Relaxed surfaces of NiCo4Te10 (C2/m)

Miller indices refer to the conventional cell with roughly a = 32.5 Å, b = 3.8 Å, c = 5.5 Å, beta = 88.6°. A slab's termination, or an adsorbate's site, needn't be the most stable one. Unless it was free, the lattice is the bulk crystal's, which may come from another functional.

A (001) slab (16 Co, 4 Ni and 40 Te atoms), relaxed in RPBE:
60
Lattice="7.7649 0 0 1.9412 16.4542 0 0 0 25.3707" pbc="T T F"
Te 3.885 2.691 8.267
Te 7.767 2.243 8.547
Te 1.983 5.517 8.507
Te 5.787 5.523 8.508
Te 7.769 8.838 8.482
Te 3.88 8.863 8.494
Te 5.828 12.227 8.642
Te 1.936 12.271 8.687
Te 4.01 15.458 8.778
Te 7.633 15.47 8.782
Co 3.881 6.666 9.821
Co 7.771 6.661 9.821
Co 5.83 9.937 9.824
Co 1.937 9.956 9.818
Co 1.991 3.316 9.877
Co 5.778 3.317 9.876
Ni 1.944 16.452 9.95
Co 3.928 13.305 10.072
Co 7.718 13.316 10.074
Te 2.046 1.077 11.085
Te 5.72 1.078 11.084
Te 7.768 4.383 11.106
Te 1.939 7.746 11.116
Te 5.833 7.737 11.118
Te 3.885 4.452 11.201
Te 3.881 10.969 11.164
Te 7.77 10.982 11.169
Te 1.942 14.264 11.38
Te 5.822 14.075 11.568
Ni 3.881 -0.001 12.699
Ni 7.766 0.348 12.671
Te 7.767 2.727 13.803
Te 3.881 2.537 13.99
Te 1.943 5.832 14.207
Te 5.819 5.819 14.202
Te 1.938 12.349 14.17
Te 3.885 9.055 14.255
Te 7.756 9.064 14.253
Te 5.821 12.418 14.265
Te 3.777 15.724 14.286
Te 7.868 15.723 14.286
Co 1.896 3.496 15.299
Co 5.87 3.485 15.297
Ni 3.88 0.349 15.421
Co 7.759 6.864 15.546
Co 1.943 10.135 15.55
Co 5.818 10.14 15.549
Co 3.833 13.486 15.494
Co 7.81 13.484 15.495
Co 3.886 6.845 15.553
Te 1.814 1.343 16.592
Te 5.956 1.331 16.589
Te 3.888 4.531 16.683
Te 7.76 4.574 16.729
Te 5.822 14.559 16.824
Te 1.943 7.939 16.876
Te 5.82 7.963 16.889
Te 3.841 11.285 16.864
Te 7.802 11.278 16.863
Te 1.939 14.11 17.103

A (001) slab with F added as an adsorbate (16 Co, 1 F, 4 Ni and 40 Te atoms), relaxed in RPBE with the first 31 atoms held:
61
Lattice="7.7649 0 0 1.9412 16.4542 0 0 0 25.3707" pbc="T T F"
Te 3.885 2.691 7.017
Te 7.769 8.838 7.232
Te 3.88 8.863 7.244
Te 7.767 2.243 7.297
Te 1.983 5.517 7.257
Te 5.787 5.523 7.258
Te 5.828 12.227 7.392
Te 1.936 12.271 7.437
Te 4.01 15.458 7.528
Te 7.633 15.47 7.532
Co 1.991 3.316 8.627
Co 5.778 3.317 8.626
Co 3.881 6.666 8.571
Co 7.771 6.661 8.571
Co 5.83 9.937 8.574
Co 1.937 9.956 8.568
Ni 1.944 16.452 8.7
Co 3.928 13.305 8.822
Co 7.718 13.316 8.824
Te 2.046 1.077 9.835
Te 5.72 1.078 9.834
Te 7.768 4.383 9.856
Te 1.939 7.746 9.866
Te 5.833 7.737 9.868
Te 3.881 10.969 9.914
Te 7.77 10.982 9.919
Te 3.885 4.452 9.951
Te 1.942 14.264 10.13
Te 5.822 14.075 10.318
Ni 3.881 -0.001 11.449
Ni 7.766 0.348 11.421
Te 7.772 2.74 12.543
Te 3.887 2.556 12.721
Te 1.949 5.864 12.927
Te 5.823 5.851 12.926
Te 3.881 9.08 12.96
Te 7.769 9.088 12.957
Te 1.941 12.355 12.995
Te 5.824 12.45 13.047
Te 3.771 15.737 13.049
Te 7.876 15.732 13.046
Co 1.905 3.521 14.033
Co 5.873 3.514 14.029
Ni 3.883 0.36 14.168
Co 3.887 6.877 14.278
Co 7.767 6.895 14.269
Co 1.945 10.115 14.312
Co 5.824 10.123 14.267
Co 3.827 13.489 14.329
Co 7.819 13.486 14.332
Te 1.849 1.391 15.347
Te 5.931 1.381 15.339
Te 3.891 4.561 15.408
Te 7.767 4.6 15.449
Te 1.947 7.934 15.646
Te 5.826 7.955 15.623
Te 3.902 11.234 15.58
Te 7.749 11.23 15.583
Te 5.824 14.581 15.614
Te 1.941 14.385 15.753
F 1.945 13.268 17.424

A (001) slab with F added as an adsorbate (16 Co, 1 F, 4 Ni and 40 Te atoms), relaxed in RPBE with the first 31 atoms held:
61
Lattice="7.7649 0 0 1.9412 16.4542 0 0 0 25.3707" pbc="T T F"
Te 3.885 2.691 7.017
Te 7.769 8.838 7.232
Te 3.88 8.863 7.244
Te 7.767 2.243 7.297
Te 1.983 5.517 7.257
Te 5.787 5.523 7.258
Te 5.828 12.227 7.392
Te 1.936 12.271 7.437
Te 4.01 15.458 7.528
Te 7.633 15.47 7.532
Co 1.991 3.316 8.627
Co 5.778 3.317 8.626
Co 3.881 6.666 8.571
Co 7.771 6.661 8.571
Co 5.83 9.937 8.574
Co 1.937 9.956 8.568
Ni 1.944 16.452 8.7
Co 3.928 13.305 8.822
Co 7.718 13.316 8.824
Te 2.046 1.077 9.835
Te 5.72 1.078 9.834
Te 7.768 4.383 9.856
Te 1.939 7.746 9.866
Te 5.833 7.737 9.868
Te 3.881 10.969 9.914
Te 7.77 10.982 9.919
Te 3.885 4.452 9.951
Te 1.942 14.264 10.13
Te 5.822 14.075 10.318
Ni 3.881 -0.001 11.449
Ni 7.766 0.348 11.421
Te 7.828 2.692 12.645
Te 3.894 2.565 12.76
Te 1.914 12.352 12.901
Te 1.951 5.836 12.981
Te 5.837 5.817 12.96
Te 3.877 9.075 12.979
Te 7.748 9.057 12.994
Te 5.822 12.405 12.993
Te 3.803 15.691 12.95
Te 7.84 15.757 13.05
Co 1.959 3.517 14.149
Co 5.89 3.494 14.079
Ni 3.766 0.379 14.223
Co 3.83 13.462 14.199
Co 7.789 13.497 14.223
Co 3.91 6.88 14.296
Co 7.769 6.867 14.31
Co 1.929 10.148 14.278
Co 5.814 10.141 14.287
Te 5.888 1.305 15.324
Te 3.936 4.594 15.444
Te 1.908 1.449 15.544
Te 7.766 4.594 15.519
Te 1.959 7.962 15.618
Te 5.835 7.982 15.645
Te 3.83 11.291 15.598
Te 7.79 11.293 15.596
Te 5.777 14.539 15.555
Te 1.934 14.155 15.791
F 2.8 2.015 17.258
